Relaxed point defects in Mg8NbSb3N12 (P2)

Each is one defect in a periodic cell, named by the atoms that it adds and removes. Nearby atoms may have rearranged, and its site needn't be the most stable one. Unless it was free, the lattice is the bulk crystal's, which may come from another functional.

Mg in place of one N atom (Mg33N47Nb4Sb12, charge +2, atomic moments summing to 0.7 μB), loosely relaxed in r2SCAN:
96
Lattice="10.7709 0 -0.003 -3.6116 0 10.1897 3.5797 -9.314 5.0933" pbc="T T T"
N 0.875 -1.619 1.339
N 9.037 -0.035 1.349
N 6.243 -1.608 1.405
Sb 1.837 -3.107 2.532
Sb 7.193 -3.098 2.538
Sb 9.906 -1.549 2.532
Sb 4.478 -1.526 2.564
N 5.372 -6.358 3.709
N 10.915 -3.046 3.689
N 2.751 -1.607 3.745
N 10.801 -6.259 3.768
N 2.651 -4.666 3.758
N -0.084 -0.015 3.775
N 7.939 -4.593 3.921
N 5.519 -2.985 3.922
N 8.148 -1.696 3.872
Mg 9.555 -3.118 5.047
Mg 8.956 -9.296 5.087
Mg 6.233 -7.892 5.058
Mg 11.639 -7.813 5.104
Mg 3.491 -6.262 5.096
Mg 8.956 -6.141 5.089
Mg 5.993 -5.099 5.061
Mg 0.988 -4.739 5.112
Mg 3.576 -3.139 5.122
Mg 0.994 -1.459 5.1
Mg 5.901 -1.065 5.149
Mg 8.967 -0.018 5.086
Mg 7.206 -3.05 5.24
N 7.248 -9.309 6.402
N 4.423 -7.709 6.436
N 9.81 -7.672 6.424
N 1.727 -6.296 6.437
N 7.09 -6.247 6.434
N 4.457 -4.747 6.426
N 9.931 -4.632 6.431
N -0.829 -1.6 6.432
N 1.762 -3.048 6.452
N 4.388 -1.555 6.452
Mg 5.366 -9.302 7.632
Mg 10.756 -9.29 7.647
Nb 8.051 -7.708 7.561
Sb 10.764 -6.213 7.644
Sb 5.365 -3.112 7.641
Nb 2.68 -7.748 7.666
Sb 5.332 -6.227 7.686
Mg 2.676 -4.661 7.656
Sb 0.029 -3.094 7.678
Sb 8.09 -1.59 7.659
Sb 2.675 -1.542 7.655
Mg 8.104 -4.713 7.759
N 8.802 -9.226 8.827
N 11.667 -7.698 8.843
N 9.003 -6.265 8.835
N 3.634 -3.044 8.843
N -1.909 -0.048 8.836
N 6.266 -7.67 8.854
N 3.584 -6.286 8.884
N 0.83 -4.665 8.864
N 6.205 -4.682 8.882
N 9.038 -3.085 8.873
N 0.945 -1.614 8.875
N 6.294 -1.613 8.874
Mg 7.055 -9.178 10.16
Mg 4.44 -7.786 10.22
Mg 9.837 -7.68 10.156
Mg 1.767 -6.182 10.184
Mg 7.155 -6.17 10.191
Mg -0.902 -4.679 10.196
Mg 4.467 -4.674 10.209
Mg 1.782 -3.132 10.211
Mg 7.168 -3.134 10.195
Mg -0.911 -1.528 10.198
Mg 4.479 -1.519 10.194
Mg 7.148 -0.008 10.181
N 5.445 -9.287 11.526
N 10.758 -9.268 11.458
N 2.614 -7.701 11.52
N 7.997 -7.666 11.524
N -0.067 -6.255 11.512
N 8.146 -4.657 11.52
N 5.289 -6.241 11.574
N 2.732 -4.649 11.575
N 5.326 -3.055 11.576
N -0.007 -3.041 11.573
Nb 0.83 -7.8 12.646
Mg 3.575 -9.311 12.731
Sb 3.538 -6.243 12.746
Sb 8.955 -6.211 12.734
Mg 0.858 -4.697 12.732
Mg 6.289 -4.665 12.718
Mg 8.917 -9.293 12.808
Nb 6.265 -7.72 12.764
N 9.851 -7.705 13.936
N 7.049 -9.307 13.987
N 4.468 -7.682 13.956

Mg in place of one N atom (Mg33N47Nb4Sb12, charge +4, atomic moments summing to 0.5 μB), loosely relaxed in r2SCAN:
96
Lattice="10.7709 0 -0.003 -3.6116 0 10.1897 3.5797 -9.314 5.0933" pbc="T T T"
N 0.838 -1.614 1.344
N 6.212 -1.588 1.344
N 9.044 -0.008 1.319
Sb 1.776 -3.101 2.536
Sb 7.17 -3.071 2.537
Sb 4.442 -1.582 2.469
Mg 7.202 -0.003 2.511
Sb 9.873 -1.56 2.565
Mg 1.741 -0.01 2.597
N 10.94 -6.265 3.692
N 2.673 -4.636 3.75
N 10.815 -3.056 3.748
N 5.381 -2.949 3.7
N 2.739 -1.586 3.718
N 8.101 -1.617 3.745
N -0.105 -0.006 3.788
N 5.525 -6.346 3.926
N 7.949 -4.707 3.892
Mg 11.758 -7.835 5.034
Mg 9.549 -6.162 4.988
Mg 6.028 -4.224 5.021
Mg 8.955 -9.224 5.079
Mg 5.899 -8.241 5.12
Mg 3.614 -6.19 5.092
Mg 0.998 -4.613 5.105
Mg 8.969 -3.158 5.087
Mg 3.485 -3.071 5.094
Mg 0.84 -1.51 5.106
Mg 6.29 -1.454 5.096
Mg 3.561 -0.066 5.134
Mg -1.795 -0.011 5.089
Mg 7.228 -6.293 5.166
N 7.223 -9.236 6.405
N 9.774 -7.642 6.446
N 1.743 -6.284 6.434
N 4.549 -4.656 6.436
N 9.927 -4.676 6.419
N 7.088 -3.074 6.438
N 1.744 -3.033 6.441
N -0.975 -1.635 6.433
N 4.418 -1.62 6.442
N 4.437 -7.703 6.47
Nb 2.613 -7.744 7.634
Sb -0.011 -3.097 7.629
Sb 8.061 -1.598 7.629
Mg 5.366 -0.009 7.643
Sb 5.274 -6.212 7.726
Sb 10.744 -6.204 7.652
Mg 2.66 -4.657 7.663
Mg 8.1 -4.585 7.732
Sb 5.341 -3.089 7.674
Sb 2.674 -1.556 7.676
Mg -0.022 -0.007 7.656
Nb 8.112 -7.888 7.839
N 6.314 -7.676 8.841
N 8.941 -6.264 8.814
N 6.201 -4.669 8.844
N 9.003 -3.063 8.833
N 0.915 -1.609 8.835
N 6.304 -1.638 8.83
N -1.943 -0.102 8.826
N 8.895 -9.293 8.904
N 11.667 -7.689 8.858
N 3.59 -6.271 8.883
N 0.798 -4.663 8.852
N 3.601 -3.056 8.863
Mg 7.056 -0.1 10.145
Mg 4.423 -7.806 10.197
Mg 9.889 -7.767 10.221
Mg 1.773 -6.168 10.196
Mg 7.167 -6.144 10.196
Mg 4.457 -4.664 10.213
Mg -0.914 -4.642 10.186
Mg 1.775 -3.127 10.175
Mg 7.16 -3.135 10.205
Mg -0.93 -1.612 10.151
Mg 4.427 -1.52 10.195
N 5.431 -9.299 11.52
N 10.836 -9.312 11.506
N 8.035 -7.693 11.517
N -0.022 -6.275 11.544
N 5.331 -6.27 11.539
N 8.149 -4.663 11.506
N -0.08 -3.041 11.505
N 2.641 -7.692 11.558
N 2.732 -4.657 11.57
N 5.306 -3.061 11.561
Nb 6.314 -7.771 12.633
Nb 0.852 -7.791 12.688
Sb 3.579 -6.223 12.713
Sb 8.997 -6.189 12.738
Mg 6.296 -4.658 12.717
Mg 0.868 -4.64 12.722
N 9.918 -7.697 13.935
N 7.073 -9.31 13.957
N 4.552 -7.586 14.036

Mg in place of one Nb atom (Mg33N48Nb3Sb12, charge -3), loosely relaxed in r2SCAN:
96
Lattice="10.7709 0 -0.003 -3.6116 0 10.1897 3.5797 -9.314 5.0933" pbc="T T T"
N 0.864 -1.631 1.33
N 6.225 -1.628 1.34
N 9.01 -0.067 1.276
N 3.679 -0.018 1.314
Mg 9.868 -4.642 2.542
Sb 1.778 -3.093 2.546
Sb 7.183 -3.094 2.54
Sb 4.486 -1.54 2.543
Sb 9.872 -1.469 2.541
N 5.425 -6.275 3.741
N 10.798 -6.278 3.741
N 2.618 -4.658 3.75
N 5.423 -3.053 3.745
N 10.802 -3.067 3.737
N 2.743 -1.63 3.744
N 8.002 -4.668 3.762
N 8.104 -1.633 3.754
N -0.043 -0.067 3.812
N 5.288 -0.016 3.773
Mg 8.972 -9.294 5.105
Mg 6.25 -7.801 5.122
Mg 8.975 -6.178 5.101
Mg 6.267 -4.687 5.098
Mg 11.664 -4.69 5.108
Mg 3.581 -3.143 5.094
Mg 8.977 -3.127 5.085
Mg 0.877 -1.505 5.076
Mg 6.281 -1.509 5.078
Mg 3.57 -9.25 5.159
Mg 11.699 -7.801 5.154
Mg 3.529 -6.224 5.176
N 4.518 -7.697 6.387
N 9.814 -7.697 6.411
N 7.136 -6.267 6.433
N 1.715 -6.201 6.384
N 9.915 -4.658 6.437
N 4.547 -4.64 6.409
N 1.738 -3.025 6.439
N 7.126 -3.044 6.429
N 4.433 -1.608 6.436
N 1.874 -0.005 6.415
N 7.263 -0.007 6.41
N -0.957 -1.621 6.455
Mg 5.33 -9.278 7.638
Mg 10.795 -9.277 7.634
Mg 2.677 -7.761 7.639
Nb 8.062 -7.677 7.638
Sb 5.276 -6.264 7.649
Sb 10.848 -6.264 7.624
Mg 2.676 -4.714 7.64
Mg 8.062 -4.661 7.638
Sb -0.017 -3.112 7.645
Sb 5.368 -3.111 7.633
Sb 2.68 -1.556 7.639
Sb 8.065 -1.55 7.637
N 8.989 -6.267 8.842
N 6.209 -4.657 8.837
N 3.615 -3.026 8.84
N 8.997 -3.045 8.846
N 0.923 -1.609 8.839
N 6.314 -1.622 8.82
N 6.311 -7.698 8.863
N 11.607 -7.697 8.887
N 3.64 -6.2 8.894
N 0.806 -4.64 8.869
N -1.907 -0.004 8.867
N 3.482 -0.004 8.862
Mg 1.785 -9.25 10.119
Mg 4.423 -7.801 10.119
Mg 1.821 -6.225 10.102
Mg 7.154 -9.295 10.167
Mg 9.876 -7.801 10.154
Mg 7.148 -6.178 10.172
Mg 4.46 -4.689 10.167
Mg 9.857 -4.688 10.177
Mg 1.772 -3.143 10.184
Mg 7.147 -3.127 10.191
Mg -0.926 -1.509 10.197
Mg 4.479 -1.504 10.199
N 2.643 -7.689 11.526
N 8.029 -7.687 11.523
N -0.07 -6.275 11.537
N 5.327 -6.279 11.533
N 2.734 -4.659 11.528
N 8.121 -4.67 11.512
N -0.07 -3.052 11.534
N 5.321 -3.065 11.539
Mg 3.562 -9.309 12.728
Mg 8.953 -9.31 12.736
Nb 0.871 -7.723 12.736
Nb 6.258 -7.734 12.731
Sb 3.564 -6.21 12.726
Sb 8.949 -6.211 12.738
Mg 0.87 -4.656 12.734
N 4.484 -7.686 13.939
N 9.871 -7.689 13.938

Mg in place of one Nb atom (Mg33N48Nb3Sb12, charge -2, atomic moments summing to 0.7 μB), loosely relaxed in r2SCAN:
96
Lattice="10.7709 0 -0.003 -3.6116 0 10.1897 3.5797 -9.314 5.0933" pbc="T T T"
N 0.858 -1.627 1.333
N 6.225 -1.627 1.344
N 9.009 -0.062 1.276
N 3.677 -0.014 1.313
Mg 9.869 -4.643 2.541
Sb 1.783 -3.096 2.544
Sb 7.188 -3.091 2.542
Sb 4.482 -1.54 2.542
Sb 9.864 -1.479 2.543
N 5.423 -6.276 3.744
N 10.799 -6.277 3.745
N 2.621 -4.658 3.747
N 10.806 -3.058 3.737
N 5.426 -3.049 3.742
N 2.741 -1.627 3.743
N 8.006 -4.666 3.762
N 8.104 -1.624 3.758
N -0.045 -0.064 3.811
N 5.287 -0.014 3.775
Mg 3.57 -9.259 5.145
Mg 8.97 -9.3 5.102
Mg 6.26 -7.808 5.109
Mg 11.697 -7.802 5.14
Mg 8.98 -6.178 5.095
Mg 0.898 -4.68 5.107
Mg 6.267 -4.685 5.096
Mg 3.585 -3.142 5.091
Mg 8.977 -3.125 5.086
Mg 0.883 -1.507 5.085
Mg 6.278 -1.512 5.085
Mg 3.533 -6.217 5.165
N 4.517 -7.699 6.389
N 9.817 -7.694 6.414
N 7.13 -6.278 6.434
N 1.722 -6.206 6.386
N 9.919 -4.66 6.433
N 4.546 -4.644 6.41
N 1.739 -3.028 6.436
N 7.127 -3.049 6.429
N 4.429 -1.612 6.439
N 1.872 -0.002 6.415
N 7.259 -0.006 6.414
N -0.959 -1.619 6.454
Mg 5.336 -9.284 7.642
Mg 10.788 -9.284 7.633
Mg 2.676 -7.757 7.639
Nb 8.061 -7.702 7.638
Sb 10.842 -6.248 7.62
Mg 2.677 -4.697 7.638
Mg 8.064 -4.662 7.636
Sb -0.015 -3.107 7.644
Sb 5.373 -3.109 7.633
Sb 2.674 -1.557 7.639
Sb 8.063 -1.556 7.637
Sb 5.283 -6.249 7.653
N 8.995 -6.278 8.84
N 6.209 -4.661 8.839
N 3.617 -3.027 8.837
N 9.001 -3.049 8.844
N 0.922 -1.61 8.841
N 6.313 -1.619 8.823
N 6.307 -7.694 8.861
N 11.606 -7.698 8.886
N 3.632 -6.205 8.891
N 0.809 -4.644 8.866
N -1.906 -0.006 8.865
N 3.48 -0.003 8.863
Mg 1.783 -9.258 10.134
Mg 4.425 -7.802 10.133
Mg 1.82 -6.216 10.114
Mg 7.153 -9.3 10.173
Mg 9.864 -7.808 10.168
Mg 7.144 -6.178 10.179
Mg 4.457 -4.679 10.167
Mg 9.859 -4.686 10.178
Mg 1.771 -3.141 10.184
Mg 7.15 -3.126 10.186
Mg -0.926 -1.512 10.194
Mg 4.471 -1.507 10.192
N 2.642 -7.686 11.527
N 8.026 -7.686 11.525
N -0.069 -6.277 11.534
N 5.325 -6.277 11.529
N 2.737 -4.657 11.531
N 8.119 -4.667 11.51
N -0.069 -3.05 11.533
N 5.322 -3.059 11.532
Mg 3.563 -9.311 12.729
Mg 8.949 -9.311 12.736
Nb 0.872 -7.731 12.736
Nb 6.256 -7.741 12.732
Sb 3.569 -6.21 12.727
Sb 8.945 -6.208 12.737
Mg 0.872 -4.655 12.733
N 4.487 -7.686 13.941
N 9.872 -7.687 13.937

Mg in place of one Sb atom (Mg33N48Nb4Sb11, charge -3), loosely relaxed in r2SCAN:
96
Lattice="10.7709 0 -0.003 -3.6116 0 10.1897 3.5797 -9.314 5.0933" pbc="T T T"
N 0.853 -1.633 1.341
N 6.23 -1.634 1.33
N 9.022 -0.056 1.299
N 3.657 -0.01 1.312
Mg 4.489 -4.651 2.543
Mg 9.864 -4.651 2.541
Sb 1.792 -3.098 2.544
Sb 7.177 -3.101 2.542
Sb 9.85 -1.521 2.526
Sb 4.5 -1.52 2.557
N 10.805 -6.277 3.749
N 2.617 -4.667 3.749
N 5.427 -3.056 3.732
N 10.805 -3.043 3.736
N 2.728 -1.632 3.747
N 5.42 -6.283 3.755
N 8.002 -4.669 3.754
N 8.121 -1.633 3.755
N 5.33 -0.055 3.785
N -0.075 -0.011 3.774
Mg 8.977 -9.268 5.134
Mg 14.321 -9.306 5.097
Mg 6.237 -7.793 5.121
Mg 11.672 -7.821 5.136
Mg 8.974 -6.213 5.125
Mg 3.622 -6.15 5.128
Mg 6.261 -4.707 5.134
Mg 11.667 -4.685 5.097
Mg 3.612 -3.14 5.104
Mg 8.967 -3.142 5.091
Mg 0.889 -1.511 5.083
Mg 6.277 -1.521 5.085
N 4.399 -7.755 6.395
N 9.877 -7.706 6.399
N 1.757 -6.267 6.428
N 7.193 -6.284 6.386
N 9.939 -4.66 6.422
N 4.51 -4.601 6.369
N 1.726 -3.041 6.431
N 7.144 -3.045 6.429
N -0.955 -1.614 6.443
N 1.872 -0.01 6.411
N 7.26 -0.005 6.411
N 4.433 -1.601 6.458
Mg 5.371 -9.297 7.637
Mg 10.756 -9.269 7.636
Nb 2.861 -7.629 7.624
Nb 7.878 -7.629 7.649
Sb 10.757 -6.28 7.636
Mg 5.37 -6.155 7.638
Mg 2.709 -4.666 7.616
Sb 5.37 -3.19 7.636
Sb -0.014 -3.119 7.639
Sb 2.681 -1.564 7.636
Sb 8.058 -1.562 7.64
Mg 5.37 -0.015 7.637
Mg 8.032 -4.665 7.657
N 8.984 -6.266 8.844
N 3.598 -3.046 8.844
N 9.015 -3.04 8.842
N 0.924 -1.613 8.834
N 6.305 -1.601 8.816
N 6.341 -7.755 8.879
N 11.634 -7.706 8.873
N 3.547 -6.285 8.887
N 0.802 -4.661 8.852
N 6.23 -4.6 8.904
N -1.903 -0.009 8.867
N 3.48 -0.006 8.862
Mg 1.764 -9.268 10.14
Mg 9.839 -7.82 10.135
Mg 1.767 -6.213 10.149
Mg 7.118 -6.149 10.145
Mg 4.479 -4.707 10.139
Mg 7.19 -9.306 10.173
Mg 4.504 -7.794 10.152
Mg 9.845 -4.684 10.172
Mg 1.774 -3.141 10.182
Mg 7.128 -3.139 10.169
Mg -0.919 -1.511 10.193
Mg 4.462 -1.521 10.189
N 2.64 -7.695 11.534
N 8.025 -7.683 11.528
N -0.065 -6.277 11.526
N 5.32 -6.284 11.52
N 2.739 -4.668 11.519
N 8.125 -4.666 11.524
N 5.314 -3.057 11.54
N -0.063 -3.043 11.536
Mg 3.564 -9.312 12.732
Nb 0.862 -7.743 12.723
Nb 6.268 -7.742 12.74
Sb 3.564 -6.215 12.732
Sb 8.95 -6.211 12.731
N 4.489 -7.694 13.929
N 9.876 -7.683 13.932

Nb in place of one N atom (Mg32N47Nb5Sb12, charge +2, atomic moments summing to 1.6 μB), loosely relaxed in r2SCAN:
96
Lattice="10.7709 0 -0.003 -3.6116 0 10.1897 3.5797 -9.314 5.0933" pbc="T T T"
N 0.894 -1.627 1.317
N 3.665 -0.006 1.295
N 9.053 -0.006 1.325
N 6.236 -1.621 1.383
Sb 1.856 -3.11 2.516
Sb 4.491 -1.51 2.548
Sb 9.928 -1.547 2.508
Sb 7.212 -3.084 2.572
N 10.945 -3.052 3.643
N 5.395 -6.322 3.709
N 2.674 -4.682 3.737
N 2.761 -1.615 3.74
N 8.191 -1.543 3.679
N 10.803 -6.262 3.767
N -0.059 -0.008 3.752
N 8.031 -4.47 3.993
N 5.592 -2.91 3.989
Mg 9.649 -3.474 4.973
Mg 8.948 -9.294 5.089
Mg 14.335 -9.292 5.095
Mg 6.238 -7.837 5.059
Mg 11.633 -7.819 5.1
Mg 3.597 -6.237 5.058
Mg 8.951 -6.191 5.078
Mg 6.129 -4.878 5.054
Mg 1.086 -4.812 5.136
Mg 3.546 -3.149 5.128
Mg 0.911 -1.505 5.077
Mg 5.605 -1.057 5.17
Nb 7.524 -2.452 5.523
N -0.969 -1.769 6.287
N 7.165 -0.06 6.296
N 4.438 -7.71 6.412
N 9.815 -7.699 6.416
N 1.762 -6.318 6.426
N 7.09 -6.255 6.422
N 4.468 -4.731 6.414
N 1.728 -3.071 6.44
N 9.991 -4.745 6.469
N 4.27 -1.543 6.489
Nb 8.061 -7.682 7.539
Mg 5.377 -9.298 7.615
Mg 10.767 -9.292 7.635
Nb 2.715 -7.76 7.587
Sb -0.007 -3.131 7.65
Sb 5.419 -3.091 7.558
Mg -0.049 -0.016 7.621
Sb 10.79 -6.25 7.659
Sb 5.333 -6.201 7.673
Mg 2.696 -4.664 7.665
Mg 8.091 -4.707 7.711
Sb 2.632 -1.57 7.669
Mg 5.301 -0.004 7.74
Sb 8.039 -1.619 7.912
N 8.757 -9.197 8.814
N 6.246 -7.656 8.834
N 11.665 -7.701 8.842
N 8.994 -6.269 8.828
N 3.639 -3.047 8.824
N 0.893 -1.621 8.836
N 3.582 -6.275 8.872
N 0.831 -4.669 8.869
N 6.204 -4.668 8.867
N 9.056 -3.115 8.941
N -1.888 -0.04 8.852
N 6.25 -1.579 8.97
Mg 1.795 -9.284 10.122
Mg 6.933 -9.155 10.118
Mg 9.822 -7.722 10.112
Mg 1.781 -6.192 10.14
Mg 4.419 -7.773 10.181
Mg 7.156 -6.174 10.158
Mg 4.461 -4.656 10.186
Mg 9.861 -4.701 10.18
Mg 7.112 -3.175 10.237
Mg 1.782 -3.149 10.204
Mg -0.875 -1.529 10.229
Mg 4.473 -1.538 10.196
N 5.367 -9.292 11.525
N 2.595 -7.721 11.504
N 7.969 -7.687 11.518
N -0.074 -6.297 11.5
N 8.154 -4.682 11.511
N 5.27 -6.244 11.574
N 2.738 -4.648 11.6
N 0.022 -3.062 11.585
N 5.327 -3.069 11.56
Nb 0.786 -7.819 12.575
Nb 6.248 -7.77 12.734
Sb 3.52 -6.264 12.726
Sb 8.927 -6.227 12.734
Mg 0.869 -4.72 12.72
Mg 6.291 -4.685 12.678
N 9.87 -7.715 13.905
N 7.017 -9.302 13.986
N 4.455 -7.673 13.95

Nb in place of one N atom (Mg32N47Nb5Sb12, charge +4, atomic moments summing to 1.6 μB), loosely relaxed in r2SCAN:
96
Lattice="10.7709 0 -0.003 -3.6116 0 10.1897 3.5797 -9.314 5.0933" pbc="T T T"
N 0.837 -1.589 1.346
N 6.227 -1.635 1.322
N 3.659 -0.04 1.287
Mg 1.847 -0.026 2.431
Sb 1.766 -3.106 2.519
Sb 7.162 -3.111 2.528
Sb 4.476 -1.612 2.489
Mg 7.123 -0.024 2.549
Sb 9.86 -1.538 2.604
N 5.392 -6.31 3.728
N 2.566 -4.702 3.729
N 7.976 -4.689 3.737
N 5.39 -3.072 3.724
N 10.798 -3.069 3.746
N 2.688 -1.686 3.703
N 10.746 -6.277 3.774
N 8.063 -1.625 3.751
N 5.241 -0.045 3.754
Mg 3.656 -0.503 4.999
Mg 6.236 -7.83 5.066
Mg 11.656 -7.797 5.109
Mg 3.56 -6.172 5.075
Mg 8.879 -6.119 5.144
Mg 6.237 -4.679 5.066
Mg 11.62 -4.669 5.078
Mg 3.558 -3.273 5.068
Mg 8.941 -3.146 5.068
Mg 0.887 -1.653 5.124
Mg 6.28 -1.573 5.069
Mg 8.762 -0.041 5.083
N 12.59 -9.299 6.373
N 4.383 -7.732 6.429
N 9.781 -7.706 6.416
N 1.709 -6.254 6.406
N 7.093 -6.306 6.413
N 4.509 -4.694 6.41
N 9.908 -4.68 6.409
N 1.72 -3.081 6.432
N 7.09 -3.06 6.413
N 4.397 -1.68 6.445
N -0.979 -1.635 6.408
N 7.187 -0.023 6.422
Nb 2.563 -7.748 7.466
Mg 8.048 -4.626 7.533
Nb 8.082 -7.776 7.564
Sb 5.336 -6.224 7.592
Sb 10.717 -6.209 7.649
Mg 2.651 -4.671 7.641
Sb -0.053 -3.119 7.626
Sb 5.352 -3.12 7.63
Sb 2.65 -1.628 7.62
Sb 8.031 -1.566 7.614
Mg -0.073 -0.044 7.619
Mg 5.335 -0.023 7.596
N 6.178 -7.74 8.723
N 11.641 -7.721 8.817
N 3.571 -6.279 8.837
N 8.987 -6.279 8.812
N 0.796 -4.666 8.832
N 6.162 -4.652 8.81
N 3.603 -3.061 8.83
N 8.969 -3.057 8.825
N 0.919 -1.62 8.799
N 6.273 -1.608 8.814
N -1.913 -0.007 8.827
N 3.463 -0.031 8.884
Nb 4.062 -7.927 10.028
Mg 7.471 -5.656 9.95
Mg 9.791 -7.821 10.182
Mg 1.657 -6.171 10.167
Mg 4.444 -4.692 10.168
Mg -0.833 -4.602 10.203
Mg 1.793 -3.164 10.159
Mg 7.101 -2.994 10.202
Mg 4.458 -1.552 10.188
Mg -0.934 -1.53 10.152
Mg 1.734 -0.115 10.233
Mg 7.146 -0.033 10.172
Mg 6.443 -7.655 10.617
N 5.467 -9.293 11.381
N 2.616 -7.73 11.452
N 5.212 -6.35 11.462
N -0.066 -6.283 11.508
N 2.714 -4.664 11.5
N 8.108 -4.618 11.519
N -0.088 -3.061 11.503
N 8.081 -7.677 11.578
N 5.319 -3.016 11.553
Sb 3.51 -6.192 12.709
Sb 8.929 -6.2 12.68
Mg 0.855 -4.674 12.709
Mg 6.215 -4.646 12.701
Nb 0.725 -7.758 12.808
Nb 6.186 -7.775 13.119
N 9.848 -7.7 13.949
N 4.428 -7.734 13.971

Nb in place of one N atom (Mg32N47Nb5Sb12, charge +6), loosely relaxed in r2SCAN:
96
Lattice="10.7709 0 -0.003 -3.6116 0 10.1897 3.5797 -9.314 5.0933" pbc="T T T"
N 0.835 -1.652 1.329
N 6.222 -1.681 1.332
N 3.656 -0.028 1.323
Sb 1.773 -3.137 2.515
Sb 4.457 -1.603 2.546
Mg 1.842 -0.057 2.459
Mg 7.17 -0.059 2.544
Sb 9.887 -1.539 2.588
Sb 7.137 -3.083 2.651
N 5.402 -6.347 3.726
N 2.585 -4.714 3.725
N 10.797 -3.113 3.727
N 2.684 -1.647 3.722
N 5.27 -0.029 3.739
N 10.769 -6.304 3.767
N 7.996 -4.685 3.762
N 5.38 -3.075 3.765
N 8.093 -1.618 3.775
Mg 6.285 -7.893 5.026
Mg 3.57 -6.162 5.034
Mg 11.655 -7.815 5.087
Mg 8.926 -6.161 5.096
Mg 6.262 -4.661 5.079
Mg 11.644 -4.698 5.077
Mg 3.569 -3.173 5.069
Mg 8.942 -3.175 5.099
Mg 0.9 -1.785 5.09
Mg 6.218 -1.542 5.107
Mg 8.815 -0.103 5.1
Mg 3.61 -0.047 5.063
N 1.765 -0.114 6.291
N 12.615 -9.299 6.38
N 4.41 -7.816 6.408
N 9.831 -7.728 6.405
N 7.142 -6.351 6.385
N 1.757 -6.281 6.396
N 4.522 -4.712 6.381
N 9.934 -4.726 6.422
N 1.733 -3.111 6.443
N 7.098 -3.076 6.407
N -0.971 -1.667 6.403
N 4.376 -1.639 6.418
N 7.214 -0.036 6.422
Sb 5.374 -6.312 7.395
Nb 8.19 -7.819 7.503
Nb 2.551 -7.705 7.48
Mg 2.681 -4.669 7.643
Mg 8.053 -4.687 7.623
Sb -0.045 -3.14 7.623
Sb 5.371 -3.12 7.599
Sb 2.652 -1.63 7.618
Sb 8.036 -1.608 7.62
Mg 5.349 -0.061 7.589
Sb 10.741 -6.207 7.679
Mg -0.09 -0.092 7.706
N 11.705 -7.762 8.818
N 3.605 -6.42 8.838
N 9.027 -6.334 8.818
N 0.819 -4.69 8.847
N 6.218 -4.635 8.775
N 8.994 -3.083 8.819
N 3.59 -3.025 8.761
N 0.914 -1.638 8.806
N 6.281 -1.636 8.82
N -1.912 -0.039 8.827
N 3.452 -0.034 8.845
N 6.11 -7.634 8.982
Mg 5.226 -5.846 9.826
Mg 9.911 -7.88 10.16
Mg 7.562 -6.324 10.154
Mg 1.776 -6.22 10.174
Mg -0.896 -4.679 10.175
Mg 7.15 -3.163 10.159
Mg 1.573 -3.121 10.202
Mg -0.975 -1.567 10.172
Mg 4.508 -1.389 10.162
Mg 1.73 -0.095 10.153
Mg 7.174 -0.076 10.185
Nb 4.376 -8.123 10.356
Mg 4.094 -3.927 10.355
N 2.723 -7.831 11.393
N -0.039 -6.333 11.496
N 8.1 -4.724 11.492
N -0.098 -3.077 11.519
N 8.007 -7.754 11.55
N 5.217 -6.466 11.597
N 2.71 -4.71 11.561
N 5.31 -2.993 11.588
Sb 8.973 -6.228 12.676
Mg 0.855 -4.695 12.715
Mg 6.24 -4.634 12.72
Nb 0.725 -7.8 12.809
Sb 3.528 -6.219 12.803
Nb 6.342 -7.736 12.918
N 4.474 -7.753 13.914
N 9.854 -7.72 13.94
